Relaxed structures from a DFT study of these cases:
- an O vacancy with added 2 F near the interface of amorphous HfO2 on amorphous In3GaZn2O8
- an O vacancy near the interface of amorphous HfO2 on amorphous In3GaZn2O8

They can include metastable forms and reference structures, such as a clean host or a free molecule. Learned potentials proposed many of the starting structures, and made any amorphous part.

A periodic cell (F2Ga10Hf40In30O159Zn20, charge +1, net moment 1 μB), relaxed in r2SCAN:
261
Lattice="11 0 0 0 11 0 0 0 26.6804" pbc="T T T"
O 7.921 0.994 0.029
O 4.354 5.747 0.315
In 1.769 9.176 0.269
F 2.248 1.499 0.366
F 4.376 0.2 0.553
Ga 0.827 4.134 0.716
O 3.626 8.366 0.699
O 10.452 5.476 0.911
In 9.637 1.858 0.964
O 0.357 7.804 1.144
Zn 4.718 2.175 1.162
O 6.78 9.846 1.284
O 7.026 5.369 1.408
Zn 6.899 7.469 1.551
In 9.848 9.377 1.814
O 0.865 10.245 1.886
Zn 7.192 0.559 2.038
O 0.492 2.785 2.016
O 1.947 5.1 1.958
In 3.69 6.533 2.075
In 4.842 9.586 2.133
O 8.725 7.577 2.256
O 9.191 0.295 2.441
In 1.744 1.088 2.388
In 8.863 5.277 2.36
Ga 0.734 6.469 2.427
O 6.286 2.304 2.482
Zn 5.976 4.198 2.495
O 3.493 2.259 2.647
O 9.016 3.181 2.774
O 5.349 7.644 2.838
O 3.159 10.49 3.115
O 2.144 7.376 3.241
Zn 2.975 3.95 3.402
O 4.6 5.07 3.475
O 5.821 10.816 3.623
O 10.533 5.842 3.672
In 1.633 9.247 3.843
Zn 4.342 0.992 3.928
Zn 7.632 2.386 3.957
In 10.904 3.542 4.008
O 10.435 9.155 3.961
O 7.845 5.617 4.246
O 0.639 1.342 4.28
In 9.921 0.144 4.53
In 9.139 7.461 4.512
In 5.718 6.595 4.722
O 1.794 3.952 4.893
O 8.018 0.718 4.979
O 7.2 8.097 5.017
In 6.625 9.982 5.377
O 3.465 1.404 5.542
O 6.994 3.086 5.67
O 9.734 3.67 5.688
O 3.811 6.897 5.781
Ga 8.03 4.654 5.853
O 1.881 9.188 5.905
In 1.51 1.325 6.259
In 2.578 5.261 6.313
O 6.249 5.459 6.372
O 4.733 9.723 6.419
O 10.698 0.089 6.524
O 9.843 7.941 6.456
Ga 3.4 8.439 6.68
Ga 4.211 0.431 6.929
Zn 5.442 3.569 6.873
Zn 0.242 9.177 6.945
In 7.615 1.469 6.978
O 7.495 10.392 7.236
O 5.549 1.56 7.431
O 8.726 5.339 7.469
O 0.954 5.578 7.504
O 3.77 4.173 7.556
In 10.507 4.025 7.695
O 2.677 0.38 7.914
Ga 9.102 7.101 7.872
O 0.818 2.34 7.959
O 9.062 2.333 8.121
Zn 6.46 6.012 8.164
O 2.985 8.079 8.483
In 10.303 0.585 8.568
O 7.52 7.595 8.738
O 6.336 4.03 8.806
O 0.49 9.741 8.854
Zn 1.366 6.699 9.03
In 7.017 9.695 9.103
O 10.338 7.042 9.253
Zn 5.411 1.306 9.433
Zn 2.101 2.036 9.386
In 2.594 9.925 9.493
In 4.345 4.438 9.585
O 4.925 10.38 9.608
O 7.271 1.177 9.731
O 9.057 10.039 9.744
In 8.002 3.343 9.793
O 10.019 4.259 9.816
O 5.338 6.38 9.764
O 3.984 2.433 9.906
O 2.67 5.646 10.213
Ga 10.483 8.784 10.252
O 10.431 1.225 10.523
In 3.758 7.363 10.653
O 1.256 7.923 10.724
O 2.287 0.511 10.767
Ga 9.774 5.92 10.783
In 6.986 7.072 11.03
O 1.651 3.002 11.194
O 7.983 5.264 11.196
O 6.617 9.107 11.165
In 8.533 0.559 11.259
O 9.141 7.665 11.331
In 10.609 3.064 11.612
O 3.475 9.149 11.586
Ga 5.106 10.127 11.576
Zn 0.726 0.371 11.826
O 8.498 2.685 11.796
In 3.573 1.945 11.941
O 4.057 4.082 12.095
In 2.047 4.837 12.092
O 10.808 9.68 12.083
O 5.437 0.897 12.23
O 10.864 5.251 12.178
O 5.249 6.823 12.454
In 1.339 8.311 12.78
Zn 8.093 4.225 12.928
In 9.121 8.766 13.106
O 8.129 10.705 13.078
O 10.807 1.508 13.156
Ga 4.99 5.163 13.216
O 2.259 6.475 13.434
O 2.651 0.978 13.571
O 5.2 9.855 13.633
O 6.415 4.177 13.775
O 1.222 3.859 13.947
O 10.663 7.519 13.92
Zn 5.803 8.023 13.941
O 7.662 7.65 14.004
Hf 6.344 0.436 14.207
Zn 3.405 10.318 14.348
O 9.323 4.471 14.412
Hf 0.076 5.603 14.392
Zn 9.714 0.64 14.551
Hf 1.248 1.965 14.639
O 2.204 8.787 14.684
O 4.341 5.341 14.976
O 5.206 1.965 15.059
O 0.435 0.032 15.4
O 8.056 0.455 15.406
Hf 3.099 6.977 15.366
O 10.322 2.451 15.579
Zn 8.316 6.804 15.551
O 4.86 8.004 15.647
Hf 5.817 3.923 15.735
O 1.51 5.845 15.938
O 5.798 10.761 16.115
O 2.432 2.393 16.21
O 9.991 5.993 16.236
O 3.073 10.756 16.265
O 7.458 2.822 16.381
O 7.067 5.416 16.357
Hf 9.171 3.969 16.487
Hf 1.338 9.755 16.658
Hf 4.328 1.225 16.817
O 7.637 7.969 17.032
Hf 5.798 8.963 17.17
Hf 7.803 0.951 17.315
O 4.643 3.437 17.305
O 2.479 7.872 17.28
O 10.783 8.324 17.366
O 0.11 4.097 17.554
Hf 0.637 6.465 17.69
O 9.488 10.702 17.675
Hf 2.013 3.344 17.893
O 9.29 2.12 18.163
O 5.937 1.283 18.252
O 8.614 4.688 18.268
Hf 7.054 6.062 18.335
O 5.294 7.39 18.373
Hf 9.03 8.827 18.355
O 4.496 9.926 18.485
O 7.23 10.054 18.494
O 1.301 10.677 18.451
O 3.363 1.896 18.642
O 2.185 5.197 18.708
O 0.899 2.147 19.102
Hf 10.509 0.566 19.225
O 5.982 4.822 19.329
Hf 3.584 8.176 19.311
Hf 5.248 2.994 19.384
Hf 10.076 3.683 19.431
O 10.676 5.869 19.486
O 8.335 7.188 19.481
O 1.47 7.715 19.697
O 10.023 9.477 20.013
Hf 5.956 10.731 20.038
Hf 2.526 0.665 20.067
O 6.833 2.354 20.437
Hf 1.548 5.783 20.625
O 3.64 6.63 20.623
O 4.526 1.033 20.69
O 9.818 1.937 20.676
O 2.744 9.688 20.689
O 8.739 4.457 20.752
O 5.147 9.056 20.841
O 0.663 0.175 20.979
O 0.504 4.008 21.003
O 4.29 3.655 21.064
Hf 9.318 6.319 21.136
Hf 0.742 9.072 21.197
O 7.384 10.648 21.402
O 2.303 1.92 21.685
O 0.137 6.966 21.869
Hf 7.515 3.363 21.956
Hf 0.318 2.154 22.069
Hf 4.466 5.462 22.11
O 8.107 7.622 22.073
O 6.472 5.095 22.333
O 2.326 5.594 22.483
Hf 4.022 9.019 22.537
Hf 4.154 2.152 22.598
Hf 8.33 9.54 22.666
O 2.062 8.506 22.795
O 10.342 9.424 22.829
O 4.172 10.996 23.038
O 8.896 5.375 23.068
O 5.024 7.258 23.112
O 6.195 2.238 23.233
O 8.886 2.56 23.286
O 4.091 4.038 23.537
O 0.471 0.797 23.664
Hf 7.256 6.555 23.729
O 0.417 3.292 23.774
Hf 1.405 6.812 23.782
O 7.301 8.638 24.181
O 8.649 10.857 24.344
O 3.186 1.859 24.51
Hf 9.705 4.171 24.514
Hf 7.508 1.646 24.731
O 4.111 9.074 24.687
Hf 10.751 10.263 24.735
O 0.005 5.81 24.869
O 5.785 5.692 24.955
O 2.926 6.357 24.958
Hf 3.974 0.044 25.061
O 6.048 0.158 25.162
O 0.522 8.31 25.198
Hf 1.164 1.941 25.266
O 8.461 6.272 25.446
O 1.955 10.571 25.406
O 8.006 3.48 25.469
Hf 3.854 4.363 25.493
Hf 4.647 7.342 25.601
Hf 7.355 9.769 25.975
O 2.062 3.796 26.07
O 10.772 0.642 26.224
O 10.585 3.179 26.22
Hf 10.126 7.047 26.21
O 5.225 3.159 26.348
Zn 6.749 4.653 26.32
O 6.335 8.01 26.441
O 9.32 9.091 26.379

A periodic cell (F2Ga10Hf40In30O159Zn20), relaxed in HSE06:
261
Lattice="11 0 0 0 11 0 0 0 26.6804" pbc="T T T"
O 5.262 3.24 -0.001
F 2.116 1.499 0.334
O 4.325 5.777 0.341
In 1.738 9.206 0.301
F 4.219 0.153 0.478
Zn 6.054 1.494 0.581
Ga 0.792 4.146 0.723
O 3.566 8.352 0.696
O 10.391 5.493 0.908
In 9.633 1.842 0.991
O 0.317 7.819 1.146
O 6.578 10.273 1.209
O 6.981 5.275 1.436
Zn 6.834 7.299 1.574
In 9.874 9.347 1.843
O 0.859 10.285 1.892
O 0.46 2.786 2.01
Zn 5.51 3.881 1.975
O 1.892 5.129 1.953
In 3.644 6.537 2.105
In 4.798 9.582 2.103
O 8.651 7.608 2.287
O 9.208 0.251 2.432
In 1.817 1.141 2.383
In 8.805 5.247 2.385
Ga 0.693 6.48 2.431
O 6.303 2.103 2.506
Zn 7.262 0.267 2.75
O 3.48 2.313 2.698
O 9.036 3.179 2.775
O 5.316 7.652 2.826
O 3.155 10.483 3.078
O 2.099 7.408 3.22
O 4.615 5.032 3.343
Zn 2.961 3.953 3.443
O 10.49 5.851 3.656
Zn 4.384 1.061 3.843
In 1.645 9.276 3.846
O 5.728 10.625 3.809
Zn 7.58 2.556 3.912
In 10.906 3.541 4.016
O 10.436 9.157 3.974
O 0.636 1.356 4.289
O 7.869 5.601 4.28
In 9.946 0.153 4.545
In 9.121 7.449 4.519
In 5.719 6.464 4.654
O 7.998 0.666 4.877
O 1.763 4.007 4.913
O 7.164 8.002 5.034
O 3.457 1.286 5.527
In 6.564 9.828 5.529
O 7.017 3.07 5.676
O 9.746 3.682 5.696
O 3.803 6.843 5.774
Ga 8.04 4.646 5.881
O 1.881 9.142 5.898
In 1.522 1.3 6.265
In 2.564 5.241 6.365
O 6.236 5.415 6.366
O 10.701 0.078 6.526
O 9.825 7.925 6.454
O 4.72 9.654 6.557
Ga 3.381 8.375 6.693
Ga 4.202 0.393 6.949
In 7.622 1.435 6.897
Zn 5.457 3.542 6.922
Zn 0.236 9.163 6.94
O 7.527 10.385 7.257
O 5.566 1.519 7.41
O 8.72 5.332 7.485
O 0.949 5.552 7.549
O 3.773 4.159 7.58
In 10.504 4.001 7.704
O 2.669 0.362 7.933
O 0.816 2.324 7.942
Ga 9.092 7.095 7.88
O 9.041 2.283 8.084
Zn 6.456 5.995 8.159
O 2.955 8.058 8.494
In 10.29 0.567 8.576
O 7.501 7.604 8.711
O 6.333 4.006 8.824
O 0.465 9.727 8.851
Zn 1.359 6.698 9.067
In 7.022 9.705 9.138
O 10.316 7.035 9.264
Zn 5.424 1.312 9.436
Zn 2.093 2.013 9.393
In 2.568 9.902 9.503
In 4.338 4.42 9.608
O 4.949 10.392 9.602
O 7.28 1.181 9.781
In 8.008 3.306 9.781
O 9.995 4.232 9.802
O 5.335 6.351 9.762
O 9.047 10.041 9.765
O 3.982 2.424 9.918
O 2.683 5.655 10.236
Ga 10.467 8.782 10.274
O 10.431 1.225 10.514
In 3.788 7.343 10.676
O 1.225 7.935 10.738
O 2.273 0.492 10.765
Ga 9.755 5.908 10.775
In 6.98 7.053 11.021
O 6.562 9.054 11.144
O 1.642 3.011 11.178
O 7.974 5.263 11.168
In 8.563 0.577 11.29
O 9.12 7.661 11.338
O 3.474 9.137 11.537
In 10.614 3.054 11.616
Ga 5.094 10.126 11.568
O 8.514 2.701 11.792
Zn 0.731 0.377 11.871
In 3.543 1.933 11.95
O 4.039 4.07 12.09
In 2.039 4.833 12.093
O 10.86 5.249 12.148
O 10.79 9.68 12.084
O 5.395 0.885 12.233
O 5.251 6.798 12.453
In 1.322 8.312 12.788
Zn 8.082 4.24 12.918
O 8.035 10.661 13.024
In 9.105 8.779 13.106
O 10.798 1.51 13.16
Ga 4.971 5.142 13.216
O 2.261 6.485 13.411
O 2.601 0.999 13.566
O 5.167 9.846 13.631
O 6.4 4.161 13.761
O 1.214 3.902 13.925
O 10.66 7.547 13.908
Zn 5.807 8.025 13.933
O 7.669 7.685 14.036
Hf 6.351 0.4 14.191
Zn 3.363 10.362 14.338
O 9.262 4.634 14.396
Hf 0.068 5.638 14.368
Zn 9.788 0.733 14.715
Hf 1.184 2.038 14.681
O 2.231 8.771 14.673
O 4.331 5.319 14.966
O 5.236 1.943 15.063
O 8.069 0.448 15.381
Hf 3.114 6.972 15.36
O 0.486 10.952 15.381
Zn 8.309 6.728 15.534
O 10.443 2.433 15.674
Hf 5.843 3.918 15.728
O 4.881 7.978 15.656
O 1.525 5.846 15.918
O 5.832 10.745 16.127
O 2.478 2.4 16.207
O 10.041 5.984 16.242
O 7.514 2.832 16.346
O 3.11 10.742 16.283
Hf 9.283 3.903 16.396
O 6.972 5.461 16.365
Hf 1.371 9.743 16.652
Hf 4.347 1.229 16.802
O 7.663 7.952 17.042
Hf 5.824 8.937 17.169
Hf 7.814 0.95 17.299
O 4.691 3.413 17.308
O 2.504 7.843 17.285
O 10.809 8.31 17.376
O 0.142 4.123 17.593
Hf 0.647 6.44 17.668
O 9.494 10.693 17.659
Hf 2.019 3.332 17.889
O 9.257 2.082 18.237
O 8.649 4.666 18.191
O 5.951 1.276 18.255
Hf 7.091 6.024 18.331
Hf 9.052 8.819 18.337
O 5.319 7.382 18.394
O 4.524 9.899 18.506
O 7.246 10.048 18.5
O 1.313 10.678 18.458
O 3.378 1.905 18.649
O 2.205 5.179 18.724
O 0.91 2.142 19.102
Hf 10.512 0.567 19.213
O 6.01 4.796 19.331
Hf 3.619 8.154 19.323
Hf 5.252 2.982 19.383
Hf 10.064 3.682 19.402
O 10.695 5.891 19.497
O 8.356 7.189 19.483
O 1.506 7.718 19.724
O 10.045 9.479 20.004
Hf 5.958 10.721 20.021
Hf 2.53 0.662 20.055
O 6.845 2.356 20.426
Hf 1.555 5.787 20.621
O 4.537 1.032 20.687
O 9.841 1.943 20.675
O 8.728 4.497 20.711
O 3.647 6.611 20.655
O 2.758 9.691 20.708
O 5.155 9.051 20.857
O 0.679 0.184 20.976
O 0.492 4.02 20.997
O 4.333 3.658 21.112
Hf 9.339 6.341 21.116
Hf 0.756 9.077 21.186
O 7.373 10.641 21.415
O 2.322 1.931 21.676
Hf 7.51 3.407 21.904
O 0.15 6.984 21.878
Hf 0.331 2.171 22.037
O 8.107 7.635 22.082
Hf 4.438 5.456 22.17
O 6.459 5.117 22.35
O 2.311 5.579 22.504
Hf 4.028 9.033 22.537
Hf 4.154 2.155 22.607
Hf 8.316 9.539 22.67
O 2.068 8.511 22.816
O 10.331 9.447 22.821
O 4.173 0.008 23.049
O 8.892 5.402 23.042
O 5.032 7.264 23.11
O 6.219 2.243 23.182
O 8.921 2.575 23.194
O 4.131 4.03 23.628
O 0.476 0.827 23.656
Hf 7.229 6.576 23.692
O 0.416 3.318 23.756
Hf 1.412 6.821 23.792
O 7.249 8.664 24.205
O 8.63 10.841 24.338
O 3.175 1.874 24.533
Hf 9.724 4.207 24.466
Hf 7.588 1.671 24.58
O 4.144 9.089 24.689
Hf 10.776 10.285 24.707
O 10.982 5.841 24.871
O 5.788 5.757 25.001
O 2.941 6.371 24.966
Hf 3.905 0.048 25.073
O 6.013 0.308 25.238
O 0.474 8.322 25.215
Hf 1.125 1.991 25.261
O 7.971 3.534 25.299
O 8.424 6.298 25.439
O 1.909 10.536 25.387
Hf 3.894 4.327 25.603
Hf 4.626 7.362 25.633
Hf 7.326 9.81 25.994
O 2.048 3.832 26.076
O 10.71 0.664 26.179
O 10.547 3.205 26.206
Hf 10.09 7.065 26.218
Zn 6.902 4.776 26.275
O 9.239 9.099 26.441
O 7.926 1.181 26.602
O 6.287 8.124 26.573

A periodic cell (F2Ga10Hf40In30O159Zn20), relaxed in HSE06:
261
Lattice="11 0 0 0 11 0 0 0 26.6804" pbc="T T T"
O 7.933 0.997 0.02
O 4.336 5.791 0.309
In 1.754 9.187 0.274
F 2.22 1.511 0.381
F 4.372 0.226 0.538
Ga 0.821 4.137 0.717
O 3.613 8.399 0.69
O 10.449 5.488 0.903
In 9.638 1.858 0.957
O 0.342 7.821 1.133
Zn 4.709 2.166 1.196
O 6.754 9.873 1.27
O 7.051 5.377 1.4
Zn 6.888 7.465 1.549
In 9.823 9.38 1.808
O 1.946 5.125 1.927
O 0.837 10.262 1.876
Zn 7.184 0.577 2.025
O 0.49 2.799 2.031
In 3.68 6.562 2.068
In 4.835 9.599 2.13
O 8.712 7.589 2.254
O 9.183 0.304 2.427
In 1.723 1.102 2.401
In 8.869 5.279 2.369
Ga 0.721 6.473 2.404
O 6.3 2.326 2.478
Zn 5.98 4.219 2.472
O 3.476 2.251 2.68
O 9.025 3.193 2.775
O 5.333 7.662 2.827
O 3.131 10.486 3.077
O 2.122 7.406 3.197
Zn 2.984 3.976 3.374
O 4.608 5.098 3.444
O 5.783 10.826 3.627
O 10.522 5.864 3.651
In 1.586 9.261 3.784
O 10.391 9.171 3.945
Zn 4.269 0.952 3.976
Zn 7.632 2.411 3.967
In 10.919 3.55 4.024
O 0.629 1.328 4.297
O 7.852 5.628 4.255
In 9.895 0.158 4.515
In 9.112 7.472 4.5
In 5.696 6.616 4.723
O 1.792 4.064 4.835
O 7.998 0.725 4.973
O 7.176 8.122 4.974
In 6.595 9.992 5.368
O 3.416 1.354 5.601
O 7.001 3.11 5.689
O 9.744 3.683 5.678
O 3.764 6.932 5.715
O 1.828 9.294 5.828
Ga 8.037 4.671 5.865
In 1.482 1.135 6.297
In 2.559 5.294 6.309
O 6.257 5.51 6.373
O 9.824 7.889 6.446
O 4.706 9.732 6.387
O 10.621 0.054 6.516
Ga 3.332 8.485 6.601
Zn 5.457 3.599 6.907
Zn 0.207 9.152 6.933
Ga 4.208 0.414 6.996
In 7.593 1.468 6.974
O 7.437 10.402 7.229
O 5.535 1.583 7.429
O 3.792 4.264 7.546
O 8.744 5.297 7.483
O 0.961 5.532 7.534
In 10.53 3.981 7.687
O 0.811 2.264 7.94
Ga 9.109 7.048 7.881
O 2.674 0.285 7.965
O 9.057 2.32 8.09
Zn 6.362 6.046 8.189
O 2.834 8.09 8.328
In 10.263 0.574 8.572
O 7.514 7.57 8.723
O 6.307 4.078 8.83
O 0.415 9.743 8.831
Zn 1.43 6.735 9.02
In 6.998 9.661 9.089
O 10.347 7.036 9.261
Zn 2.101 1.933 9.377
Zn 5.416 1.337 9.453
In 4.292 4.463 9.585
In 2.538 9.779 9.552
O 4.998 10.405 9.577
O 7.279 1.282 9.742
O 8.999 10.052 9.748
In 8.002 3.373 9.765
O 10.02 4.241 9.801
O 5.264 6.412 9.839
O 3.959 2.451 9.9
Ga 10.448 8.799 10.249
O 2.644 5.67 10.265
O 10.41 1.201 10.519
O 1.262 8.042 10.704
O 2.284 0.443 10.76
Ga 9.782 5.912 10.766
In 6.996 7.056 10.983
In 3.78 7.189 11.121
O 1.636 2.971 11.192
O 7.995 5.27 11.163
O 6.604 9.061 11.154
In 8.507 0.594 11.253
O 9.141 7.665 11.33
O 3.529 9.143 11.542
Ga 5.129 10.129 11.534
In 10.6 3.036 11.58
O 8.509 2.712 11.779
Zn 0.728 0.384 11.858
In 3.544 1.92 11.929
O 4.037 4.073 12.099
In 2.021 4.792 12.111
O 10.778 9.692 12.091
O 5.405 0.884 12.213
O 10.864 5.248 12.161
O 5.398 6.749 12.542
In 1.309 8.327 12.778
Zn 8.046 4.223 12.904
O 8.039 10.695 13.013
In 9.112 8.802 13.088
O 10.819 1.53 13.156
O 2.589 6.603 13.168
Ga 4.971 5.097 13.266
O 2.614 1.014 13.567
O 5.19 9.855 13.645
O 6.388 4.093 13.787
O 10.691 7.503 13.863
O 1.228 3.944 13.951
Zn 5.87 8.056 13.964
O 7.727 7.748 14.101
Hf 6.362 0.406 14.196
Zn 3.37 10.369 14.319
O 9.196 4.614 14.41
Hf 10.974 5.595 14.368
Zn 9.792 0.744 14.689
Hf 1.192 2.042 14.682
O 2.227 8.772 14.65
O 4.322 5.3 15.002
O 5.223 1.921 15.083
Hf 3.147 7.002 15.331
O 8.088 0.435 15.379
O 0.498 10.966 15.377
Zn 8.296 6.718 15.566
O 10.442 2.444 15.656
O 4.905 7.98 15.66
Hf 5.837 3.89 15.759
O 1.492 5.936 15.808
O 5.868 10.744 16.147
O 2.475 2.383 16.217
O 10.017 5.955 16.25
O 3.121 10.718 16.271
O 7.502 2.801 16.368
Hf 9.262 3.875 16.422
O 6.971 5.439 16.379
Hf 1.37 9.743 16.649
Hf 4.359 1.191 16.827
O 7.671 7.93 17.066
Hf 5.844 8.932 17.185
Hf 7.821 0.913 17.302
O 4.684 3.385 17.329
O 2.525 7.838 17.264
O 10.818 8.29 17.367
O 0.16 4.112 17.578
Hf 0.66 6.416 17.637
O 9.507 10.672 17.665
Hf 2.037 3.307 17.902
O 9.265 2.066 18.239
O 8.649 4.646 18.208
O 5.973 1.257 18.28
Hf 7.094 6.015 18.346
Hf 9.07 8.797 18.348
O 5.328 7.378 18.395
O 4.532 9.903 18.494
O 7.261 10.027 18.506
O 1.314 10.667 18.453
O 3.385 1.87 18.653
O 2.21 5.184 18.68
O 0.911 2.128 19.107
Hf 10.515 0.554 19.225
O 6.007 4.79 19.336
Hf 3.617 8.153 19.306
Hf 5.273 2.966 19.401
Hf 10.077 3.666 19.411
O 10.7 5.873 19.48
O 8.367 7.168 19.494
O 1.508 7.712 19.708
O 10.046 9.472 20.01
Hf 5.971 10.71 20.032
Hf 2.537 0.646 20.064
O 6.841 2.352 20.483
Hf 1.563 5.781 20.597
O 3.656 6.602 20.615
O 4.544 1.017 20.693
O 9.853 1.933 20.701
O 8.737 4.456 20.721
O 2.765 9.677 20.694
O 5.158 9.039 20.849
O 0.686 0.167 20.978
O 0.513 4.011 20.99
O 4.307 3.646 21.077
Hf 9.343 6.302 21.121
Hf 0.761 9.065 21.184
O 7.393 10.62 21.401
O 2.327 1.913 21.677
O 0.153 6.965 21.864
Hf 7.531 3.386 21.971
Hf 0.353 2.161 22.055
Hf 4.459 5.455 22.119
O 8.145 7.604 22.091
O 6.466 5.106 22.337
O 2.326 5.595 22.471
Hf 4.027 9.022 22.53
Hf 4.171 2.148 22.597
Hf 8.341 9.527 22.665
O 2.068 8.505 22.793
O 10.352 9.427 22.825
O 8.88 5.33 23.05
O 4.179 10.996 23.039
O 5.02 7.258 23.113
O 6.204 2.252 23.25
O 8.875 2.559 23.307
O 4.089 4.032 23.549
O 0.489 0.801 23.659
Hf 7.257 6.55 23.717
O 0.404 3.286 23.778
Hf 1.403 6.813 23.761
O 7.301 8.634 24.176
O 8.653 10.843 24.34
O 3.186 1.849 24.512
Hf 9.699 4.175 24.522
Hf 7.522 1.644 24.723
O 4.11 9.079 24.676
Hf 10.762 10.273 24.717
O 0.002 5.818 24.855
O 2.928 6.362 24.942
O 5.783 5.705 24.959
Hf 3.974 0.042 25.056
O 6.051 0.163 25.157
O 0.516 8.315 25.192
Hf 1.165 1.948 25.262
O 8.475 6.265 25.418
O 1.956 10.571 25.42
O 8.005 3.476 25.478
Hf 3.84 4.39 25.497
Hf 4.646 7.354 25.592
Hf 7.351 9.772 25.968
O 2.052 3.801 26.065
O 10.765 0.653 26.203
O 10.582 3.182 26.232
Hf 10.126 7.056 26.198
Zn 6.742 4.651 26.316
O 5.186 3.215 26.41
O 6.33 8.023 26.44
O 9.308 9.085 26.387
